Relaxed crystal structures

ZnInAlTe4 (I-4), relaxed in r2SCAN:
{"group": "I-4", "cell": {"a": 6.202, "c": 11.966}, "sites": [["Zn", "2a", 0, 0, 0], ["In", "2b", 0, 0, 0.5], ["Al", "2c", 0, 0.5, 0.25], ["Te", "8g", 0.2314, 0.2473, 0.863]]}

ZnInAlSe4 (I-4), relaxed in r2SCAN:
{"group": "I-4", "cell": {"a": 5.759, "c": 10.98}, "sites": [["Zn", "2a", 0, 0, 0], ["In", "2b", 0, 0, 0.5], ["Al", "2c", 0, 0.5, 0.25], ["Se", "8g", 0.2371, 0.2421, 0.8625]]}

In8Al16N23 (P3m1), no spin, relaxed in r2SCAN:
{"group": "P3m1", "cell": {"a": 6.45, "c": 15.986}, "sites": [["In", "1a", 0, 0, 0], ["In", "3d", 0.5004, 0.4996, -0.0025], ["Al", "1a", 0, 0, 0.2929], ["Al", "3d", 0.501, 0.499, 0.3281], ["Al", "1a", 0, 0, 0.6716], ["Al", "3d", 0.4992, 0.5008, 0.6712], ["N", "1a", 0, 0, 0.1465], ["N", "3d", 0.5002, 0.4998, 0.1361], ["N", "3d", 0.4977, 0.5023, 0.4441], ["N", "1a", 0, 0, 0.7898], ["N", "3d", 0.4998, 0.5002, 0.7897], ["In", "1c", "2/3", "1/3", 0.5014], ["In", "3d", 0.1529, 0.8471, 0.4982], ["Al", "1c", "2/3", "1/3", 0.8239], ["Al", "3d", 0.1664, 0.8336, 0.8244], ["Al", "1c", "2/3", "1/3", 0.1718], ["Al", "3d", 0.1715, 0.8285, 0.1699], ["N", "1c", "2/3", "1/3", 0.6374], ["N", "3d", 0.167, 0.833, 0.637], ["N", "1c", "2/3", "1/3", 0.9409], ["N", "3d", 0.1659, 0.8341, 0.9421], ["N", "1c", "2/3", "1/3", 0.29], ["N", "3d", 0.1684, 0.8316, 0.2895]]}
